Relaxed structures from a DFT study of a neutral Al atom on Ga's site in clean GaAs(001)-c(4×4)β

They can include metastable forms and reference structures, such as a clean host or a free molecule. Learned potentials proposed many of the starting structures, and made any amorphous part.

A slab (AlAs62Ga47H12), relaxed in r2SCAN+rVV10 with the first 28 atoms held:
122
Lattice="11.2954 0 0 0 11.2954 0 0 0 32.5" pbc="T T F"
H 3.413 0.589 6
H 9.061 0.589 6
H 5.058 2.235 6
H 10.706 2.235 6
H 0.589 3.413 6
H 6.237 3.413 6
H 3.413 6.237 6
H 9.061 6.237 6
H 5.058 7.882 6
H 10.706 7.882 6
H 0.589 9.061 6
H 6.237 9.061 6
As 4.236 1.412 6.994
As 9.883 1.412 6.994
As 1.412 4.236 6.994
As 7.06 4.236 6.994
As 4.236 7.06 6.994
As 9.883 7.06 6.994
As 1.412 9.883 6.994
As 7.06 9.883 6.994
Ga 0 0 8.406
Ga 5.648 0 8.406
Ga 2.824 2.824 8.406
Ga 8.472 2.824 8.406
Ga 0 5.648 8.406
Ga 5.648 5.648 8.406
Ga 2.824 8.472 8.406
Ga 8.472 8.472 8.406
As 1.423 1.373 9.816
As 7.07 1.373 9.819
As 4.197 4.246 9.822
As 9.845 4.247 9.814
As 1.423 7.021 9.819
As 7.071 7.021 9.813
As 4.197 9.895 9.814
As 9.845 9.894 9.822
Ga 5.61 2.784 11.203
Ga 11.257 2.787 11.193
Ga 5.61 8.434 11.19
Ga 11.259 8.433 11.203
Ga 2.748 5.574 11.269
Ga 8.397 5.573 11.257
Ga 2.75 11.221 11.26
Ga 8.397 11.223 11.269
As 4.189 1.36 12.623
As 9.841 1.374 12.621
As 4.195 7.021 12.617
As 9.834 7.009 12.619
As 1.337 4.167 12.665
As 6.998 4.174 12.663
As 1.352 9.819 12.666
As 6.988 9.811 12.661
Ga 2.771 2.758 14.049
Ga 5.59 5.61 14.048
Ga 8.434 2.773 14.056
Ga 11.222 5.597 14.058
Ga 2.791 8.416 14.058
Ga 8.421 8.404 14.05
Ga 5.582 11.237 14.057
Ga 11.24 11.257 14.051
As 7.01 1.355 15.445
As 4.179 4.187 15.442
As 1.361 7.004 15.445
As 9.827 9.832 15.443
As 1.362 1.355 15.477
As 9.824 4.189 15.497
As 7.009 7.003 15.478
As 4.182 9.83 15.498
Al 5.587 2.765 16.845
Ga 11.251 8.428 16.844
Ga 11.249 2.767 16.902
Ga 2.757 5.584 16.851
Ga 8.406 5.603 16.918
Ga 5.607 8.409 16.908
Ga 2.76 11.241 16.912
Ga 8.424 11.244 16.851
As 9.832 1.327 18.291
As 4.178 1.391 18.292
As 6.979 4.147 18.289
As 1.389 4.178 18.298
As 4.15 6.978 18.282
As 9.864 7.034 18.283
As 1.323 9.828 18.299
As 7.031 9.862 18.289
Ga 8.414 2.742 19.686
Ga 5.51 5.511 19.689
Ga 11.267 5.6 19.684
Ga 2.744 8.408 19.684
Ga 8.502 8.501 19.687
Ga 5.596 11.268 19.685
Ga 2.768 2.766 19.761
Ga 11.239 11.243 19.759
As 7.005 7.007 20.881
As 9.898 4.114 21.034
As 4.113 9.896 21.033
As 7.005 1.357 21.15
As 1.356 1.357 21.155
As 1.358 7.004 21.151
As 4.146 4.146 21.267
As 9.863 9.865 21.268
Ga 8.416 5.591 22.204
Ga 5.593 8.42 22.205
Ga 11.246 2.765 22.6
Ga 2.763 11.245 22.598
Ga 8.518 0.148 22.653
Ga 5.491 2.567 22.652
Ga 2.568 5.49 22.653
Ga 0.147 8.519 22.652
As 7.066 4.305 23.746
As 9.704 6.944 23.744
As 4.306 7.066 23.744
As 6.943 9.705 23.747
As 4.09 1.265 24.191
As 9.918 1.449 24.193
As 1.266 4.091 24.193
As 1.449 9.917 24.192
As 6.099 6.1 25.192
As 7.912 7.912 25.192
As 8.798 3.383 25.267
As 10.629 5.215 25.267
As 3.381 8.795 25.267
As 5.211 10.628 25.268

A slab (AlAs62Ga47H12), relaxed in r2SCAN+rVV10 with the first 28 atoms held:
122
Lattice="11.2954 0 0 0 11.2954 0 0 0 32.5" pbc="T T F"
H 3.413 0.589 6
H 9.061 0.589 6
H 5.058 2.235 6
H 10.706 2.235 6
H 0.589 3.413 6
H 6.237 3.413 6
H 3.413 6.237 6
H 9.061 6.237 6
H 5.058 7.882 6
H 10.706 7.882 6
H 0.589 9.061 6
H 6.237 9.061 6
As 4.236 1.412 6.994
As 9.883 1.412 6.994
As 1.412 4.236 6.994
As 7.06 4.236 6.994
As 4.236 7.06 6.994
As 9.883 7.06 6.994
As 1.412 9.883 6.994
As 7.06 9.883 6.994
Ga 0 0 8.406
Ga 5.648 0 8.406
Ga 2.824 2.824 8.406
Ga 8.472 2.824 8.406
Ga 0 5.648 8.406
Ga 5.648 5.648 8.406
Ga 2.824 8.472 8.406
Ga 8.472 8.472 8.406
As 1.423 1.374 9.816
As 7.07 1.373 9.819
As 4.197 4.246 9.821
As 9.845 4.247 9.814
As 1.423 7.021 9.819
As 7.071 7.021 9.814
As 4.197 9.895 9.814
As 9.845 9.894 9.821
Ga 5.61 2.784 11.204
Ga 11.257 2.787 11.194
Ga 5.61 8.434 11.191
Ga 11.259 8.433 11.203
Ga 2.748 5.574 11.268
Ga 8.397 5.573 11.257
Ga 2.75 11.221 11.26
Ga 8.397 11.223 11.268
As 4.188 1.36 12.623
As 9.839 1.374 12.621
As 4.195 7.018 12.617
As 9.834 7.01 12.619
As 1.338 4.169 12.665
As 6.998 4.174 12.663
As 1.352 9.819 12.666
As 6.989 9.812 12.661
Ga 2.771 2.758 14.049
Ga 11.238 11.258 14.049
Ga 8.432 2.774 14.059
Ga 5.591 5.608 14.05
Ga 11.222 5.597 14.058
Ga 2.792 8.414 14.056
Ga 8.421 8.405 14.05
Ga 5.582 11.237 14.057
As 7.009 1.355 15.446
As 4.179 4.186 15.443
As 1.362 7.003 15.446
As 9.826 9.833 15.443
As 1.361 1.355 15.476
As 9.823 4.189 15.498
As 7.011 7.002 15.478
As 4.183 9.828 15.497
Ga 5.589 2.766 16.845
Ga 11.25 8.427 16.846
Ga 11.248 2.769 16.9
Ga 2.759 5.582 16.852
Ga 8.404 5.601 16.917
Ga 5.609 8.407 16.907
Al 2.762 11.243 16.909
Ga 8.422 11.246 16.852
As 9.832 1.327 18.291
As 4.181 1.392 18.292
As 6.978 4.148 18.289
As 1.389 4.178 18.298
As 4.149 6.979 18.282
As 9.863 7.033 18.283
As 1.323 9.83 18.299
As 7.031 9.861 18.289
Ga 8.412 2.741 19.683
Ga 5.507 5.51 19.688
Ga 11.267 5.6 19.684
Ga 2.742 8.408 19.685
Ga 8.503 8.501 19.687
Ga 5.6 11.271 19.685
Ga 2.772 2.769 19.76
Ga 11.238 11.241 19.76
As 7.005 7.005 20.879
As 9.896 4.114 21.032
As 4.113 9.897 21.032
As 1.358 1.357 21.153
As 7.007 1.357 21.152
As 1.358 7.004 21.152
As 4.146 4.148 21.269
As 9.863 9.865 21.269
Ga 8.416 5.591 22.204
Ga 5.593 8.42 22.203
Ga 11.246 2.765 22.597
Ga 2.764 11.245 22.598
Ga 8.518 0.148 22.655
Ga 5.491 2.567 22.652
Ga 2.567 5.49 22.655
Ga 0.147 8.519 22.653
As 7.066 4.306 23.746
As 9.704 6.943 23.744
As 4.306 7.067 23.743
As 6.943 9.705 23.746
As 4.091 1.266 24.191
As 9.919 1.45 24.192
As 1.265 4.091 24.193
As 1.449 9.918 24.192
As 6.099 6.1 25.191
As 7.912 7.912 25.192
As 8.798 3.383 25.267
As 10.629 5.215 25.267
As 3.381 8.796 25.267
As 5.212 10.628 25.267

A slab (AlAs62Ga47H12), relaxed in r2SCAN+rVV10 with the first 28 atoms held:
122
Lattice="11.2954 0 0 0 11.2954 0 0 0 32.5" pbc="T T F"
H 3.413 0.589 6
H 9.061 0.589 6
H 5.058 2.235 6
H 10.706 2.235 6
H 0.589 3.413 6
H 6.237 3.413 6
H 3.413 6.237 6
H 9.061 6.237 6
H 5.058 7.882 6
H 10.706 7.882 6
H 0.589 9.061 6
H 6.237 9.061 6
As 4.236 1.412 6.994
As 9.883 1.412 6.994
As 1.412 4.236 6.994
As 7.06 4.236 6.994
As 4.236 7.06 6.994
As 9.883 7.06 6.994
As 1.412 9.883 6.994
As 7.06 9.883 6.994
Ga 0 0 8.406
Ga 5.648 0 8.406
Ga 2.824 2.824 8.406
Ga 8.472 2.824 8.406
Ga 0 5.648 8.406
Ga 5.648 5.648 8.406
Ga 2.824 8.472 8.406
Ga 8.472 8.472 8.406
As 1.423 1.374 9.816
As 7.071 1.372 9.819
As 4.197 4.246 9.822
As 9.846 4.246 9.814
As 1.422 7.021 9.819
As 7.07 7.021 9.814
As 4.196 9.896 9.813
As 9.845 9.894 9.822
Ga 5.611 2.782 11.202
Ga 11.257 2.787 11.194
Ga 5.609 8.436 11.189
Ga 11.259 8.433 11.204
Ga 2.747 5.575 11.268
Ga 8.398 5.572 11.256
Ga 2.75 11.221 11.261
Ga 8.397 11.223 11.27
As 4.189 1.36 12.623
As 9.842 1.373 12.622
As 4.195 7.021 12.617
As 9.833 7.009 12.619
As 1.339 4.167 12.666
As 6.998 4.172 12.663
As 1.351 9.819 12.667
As 6.988 9.812 12.663
Ga 2.771 2.755 14.053
Ga 8.434 2.773 14.057
Al 5.592 5.609 14.05
Ga 11.222 5.597 14.059
Ga 2.79 8.417 14.057
Ga 8.422 8.406 14.052
Ga 5.58 11.238 14.059
Ga 11.24 11.256 14.051
As 7.009 1.355 15.446
As 4.179 4.186 15.443
As 1.362 7.003 15.446
As 9.827 9.834 15.444
As 1.361 1.354 15.478
As 9.824 4.189 15.498
As 7.011 7.004 15.481
As 4.182 9.83 15.498
Ga 5.586 2.764 16.845
Ga 11.252 8.428 16.844
Ga 11.249 2.768 16.902
Ga 2.758 5.58 16.854
Ga 8.406 5.603 16.92
Ga 5.609 8.411 16.911
Ga 2.762 11.243 16.91
Ga 8.422 11.247 16.852
As 9.832 1.327 18.292
As 4.181 1.39 18.293
As 6.977 4.147 18.289
As 1.388 4.178 18.3
As 4.15 6.979 18.283
As 9.866 7.034 18.284
As 1.324 9.829 18.299
As 7.032 9.863 18.291
Ga 8.412 2.741 19.684
Ga 5.507 5.509 19.688
Ga 11.268 5.601 19.686
Ga 2.744 8.409 19.684
Ga 8.503 8.501 19.688
Ga 5.598 11.27 19.685
Ga 2.771 2.767 19.759
Ga 11.24 11.243 19.758
As 7.006 7.005 20.879
As 9.896 4.114 21.032
As 4.113 9.897 21.032
As 1.358 1.357 21.154
As 7.006 1.357 21.151
As 1.359 7.005 21.152
As 4.146 4.146 21.268
As 9.864 9.865 21.268
Ga 8.416 5.591 22.205
Ga 5.593 8.419 22.203
Ga 11.246 2.765 22.597
Ga 2.764 11.245 22.598
Ga 8.519 0.147 22.653
Ga 5.492 2.567 22.653
Ga 2.568 5.49 22.654
Ga 0.147 8.519 22.653
As 7.066 4.305 23.747
As 9.704 6.943 23.744
As 4.307 7.067 23.744
As 6.944 9.705 23.746
As 4.091 1.265 24.191
As 9.919 1.449 24.192
As 1.265 4.091 24.192
As 1.449 9.918 24.192
As 6.099 6.101 25.192
As 7.913 7.912 25.192
As 8.799 3.382 25.267
As 10.63 5.215 25.267
As 3.382 8.795 25.267
As 5.212 10.628 25.267

A slab (AlAs62Ga47H12), relaxed in r2SCAN+rVV10 with the first 28 atoms held:
122
Lattice="11.2954 0 0 0 11.2954 0 0 0 32.5" pbc="T T F"
H 3.413 0.589 6
H 9.061 0.589 6
H 5.058 2.235 6
H 10.706 2.235 6
H 0.589 3.413 6
H 6.237 3.413 6
H 3.413 6.237 6
H 9.061 6.237 6
H 5.058 7.882 6
H 10.706 7.882 6
H 0.589 9.061 6
H 6.237 9.061 6
As 4.236 1.412 6.994
As 9.883 1.412 6.994
As 1.412 4.236 6.994
As 7.06 4.236 6.994
As 4.236 7.06 6.994
As 9.883 7.06 6.994
As 1.412 9.883 6.994
As 7.06 9.883 6.994
Ga 0 0 8.406
Ga 5.648 0 8.406
Ga 2.824 2.824 8.406
Ga 8.472 2.824 8.406
Ga 0 5.648 8.406
Ga 5.648 5.648 8.406
Ga 2.824 8.472 8.406
Ga 8.472 8.472 8.406
As 1.424 1.373 9.815
As 7.07 1.373 9.82
As 4.196 4.246 9.821
As 9.845 4.246 9.814
As 1.423 7.021 9.82
As 7.07 7.022 9.813
As 4.197 9.895 9.814
As 9.845 9.893 9.821
Ga 5.608 2.785 11.202
Ga 11.259 2.785 11.192
Ga 5.61 8.434 11.191
Ga 11.259 8.432 11.204
Ga 2.748 5.574 11.27
Ga 8.395 5.574 11.256
Ga 2.75 11.22 11.26
Ga 8.398 11.221 11.268
As 4.189 1.36 12.623
As 9.842 1.374 12.621
As 4.194 7.021 12.619
As 9.834 7.009 12.619
As 1.338 4.167 12.666
As 6.997 4.174 12.663
As 1.353 9.818 12.666
As 6.988 9.813 12.663
Ga 5.59 5.61 14.049
Ga 11.241 11.255 14.049
Ga 2.773 2.756 14.051
Al 8.433 2.775 14.059
Ga 11.223 5.598 14.06
Ga 2.791 8.416 14.059
Ga 8.421 8.405 14.051
Ga 5.578 11.236 14.06
As 7.008 1.355 15.446
As 4.179 4.186 15.443
As 1.362 7.004 15.447
As 9.826 9.833 15.443
As 1.362 1.355 15.477
As 9.824 4.19 15.5
As 7.01 7.003 15.479
As 4.181 9.829 15.499
Ga 5.586 2.764 16.845
Ga 11.251 8.429 16.844
Ga 11.251 2.769 16.904
Ga 2.759 5.582 16.853
Ga 8.405 5.603 16.92
Ga 5.607 8.409 16.909
Ga 2.761 11.244 16.91
Ga 8.421 11.245 16.854
As 9.832 1.327 18.291
As 4.18 1.391 18.293
As 6.977 4.147 18.289
As 1.39 4.179 18.3
As 4.15 6.979 18.283
As 9.864 7.035 18.284
As 1.324 9.83 18.299
As 7.031 9.86 18.291
Ga 8.412 2.741 19.684
Ga 5.507 5.509 19.688
Ga 11.267 5.601 19.684
Ga 2.743 8.409 19.684
Ga 8.503 8.501 19.69
Ga 5.598 11.27 19.684
Ga 2.771 2.767 19.76
Ga 11.239 11.243 19.759
As 7.005 7.005 20.88
As 9.896 4.114 21.032
As 4.113 9.897 21.031
As 1.357 1.357 21.154
As 7.006 1.357 21.151
As 1.358 7.005 21.151
As 4.146 4.146 21.268
As 9.864 9.865 21.269
Ga 8.416 5.591 22.205
Ga 5.593 8.42 22.203
Ga 11.246 2.765 22.597
Ga 2.764 11.245 22.598
Ga 8.518 0.148 22.654
Ga 5.492 2.567 22.652
Ga 2.568 5.491 22.654
Ga 0.147 8.519 22.653
As 7.066 4.305 23.746
As 9.704 6.943 23.744
As 4.306 7.067 23.743
As 6.944 9.705 23.746
As 4.091 1.265 24.191
As 9.919 1.45 24.192
As 1.265 4.091 24.192
As 1.449 9.918 24.192
As 6.099 6.101 25.191
As 7.912 7.912 25.192
As 8.799 3.383 25.267
As 10.63 5.215 25.267
As 3.381 8.795 25.267
As 5.212 10.628 25.267

A slab (AlAs62Ga47H12), relaxed in r2SCAN+rVV10 with the first 28 atoms held:
122
Lattice="11.2954 0 0 0 11.2954 0 0 0 32.5" pbc="T T F"
H 3.413 0.589 6
H 9.061 0.589 6
H 5.058 2.235 6
H 10.706 2.235 6
H 0.589 3.413 6
H 6.237 3.413 6
H 3.413 6.237 6
H 9.061 6.237 6
H 5.058 7.882 6
H 10.706 7.882 6
H 0.589 9.061 6
H 6.237 9.061 6
As 4.236 1.412 6.994
As 9.883 1.412 6.994
As 1.412 4.236 6.994
As 7.06 4.236 6.994
As 4.236 7.06 6.994
As 9.883 7.06 6.994
As 1.412 9.883 6.994
As 7.06 9.883 6.994
Ga 0 0 8.406
Ga 5.648 0 8.406
Ga 2.824 2.824 8.406
Ga 8.472 2.824 8.406
Ga 0 5.648 8.406
Ga 5.648 5.648 8.406
Ga 2.824 8.472 8.406
Ga 8.472 8.472 8.406
As 1.422 1.374 9.816
As 7.072 1.373 9.819
As 4.197 4.246 9.822
As 9.844 4.247 9.813
As 1.423 7.022 9.819
As 7.07 7.021 9.814
As 4.197 9.894 9.813
As 9.845 9.894 9.822
Ga 5.612 2.783 11.202
Ga 11.255 2.788 11.192
Ga 5.609 8.433 11.191
Ga 11.259 8.433 11.204
Ga 2.746 5.575 11.268
Ga 8.397 5.574 11.257
Ga 2.751 11.219 11.259
Ga 8.397 11.223 11.27
As 4.19 1.36 12.621
As 9.84 1.374 12.623
As 4.195 7.019 12.619
As 9.833 7.011 12.619
As 1.337 4.167 12.666
As 6.998 4.174 12.663
As 1.352 9.819 12.667
As 6.989 9.811 12.663
Al 2.773 2.756 14.051
Ga 8.433 2.774 14.059
Ga 5.593 5.61 14.052
Ga 11.22 5.599 14.057
Ga 2.791 8.416 14.059
Ga 8.421 8.405 14.051
Ga 5.581 11.237 14.057
Ga 11.238 11.255 14.053
As 7.009 1.355 15.446
As 4.18 4.187 15.443
As 1.362 7.003 15.446
As 9.825 9.832 15.444
As 1.361 1.354 15.478
As 9.824 4.189 15.498
As 7.011 7.004 15.479
As 4.182 9.83 15.498
Ga 5.589 2.766 16.845
Ga 11.252 8.428 16.844
Ga 11.247 2.766 16.904
Ga 2.761 5.584 16.854
Ga 8.404 5.601 16.917
Ga 5.607 8.409 16.909
Ga 2.76 11.241 16.912
Ga 8.422 11.247 16.852
As 9.831 1.327 18.293
As 4.181 1.391 18.291
As 6.978 4.147 18.29
As 1.389 4.178 18.298
As 4.149 6.98 18.284
As 9.864 7.033 18.283
As 1.324 9.828 18.3
As 7.031 9.861 18.289
Ga 8.412 2.741 19.685
Ga 5.507 5.51 19.688
Ga 11.268 5.6 19.684
Ga 2.743 8.409 19.686
Ga 8.503 8.501 19.687
Ga 5.598 11.27 19.683
Ga 2.77 2.767 19.759
Ga 11.24 11.243 19.759
As 7.006 7.005 20.879
As 9.897 4.114 21.032
As 4.113 9.897 21.032
As 1.358 1.357 21.154
As 7.005 1.357 21.151
As 1.358 7.004 21.152
As 4.146 4.146 21.268
As 9.864 9.865 21.268
Ga 8.417 5.591 22.204
Ga 5.594 8.42 22.203
Ga 11.246 2.765 22.597
Ga 2.764 11.245 22.598
Ga 8.518 0.147 22.653
Ga 5.491 2.567 22.652
Ga 2.568 5.49 22.654
Ga 0.147 8.519 22.653
As 7.066 4.305 23.746
As 9.704 6.943 23.744
As 4.307 7.067 23.743
As 6.944 9.705 23.746
As 4.091 1.266 24.192
As 9.919 1.449 24.192
As 1.266 4.091 24.193
As 1.449 9.918 24.192
As 6.099 6.1 25.191
As 7.912 7.911 25.192
As 8.799 3.382 25.266
As 10.629 5.214 25.267
As 3.381 8.795 25.266
As 5.212 10.628 25.267
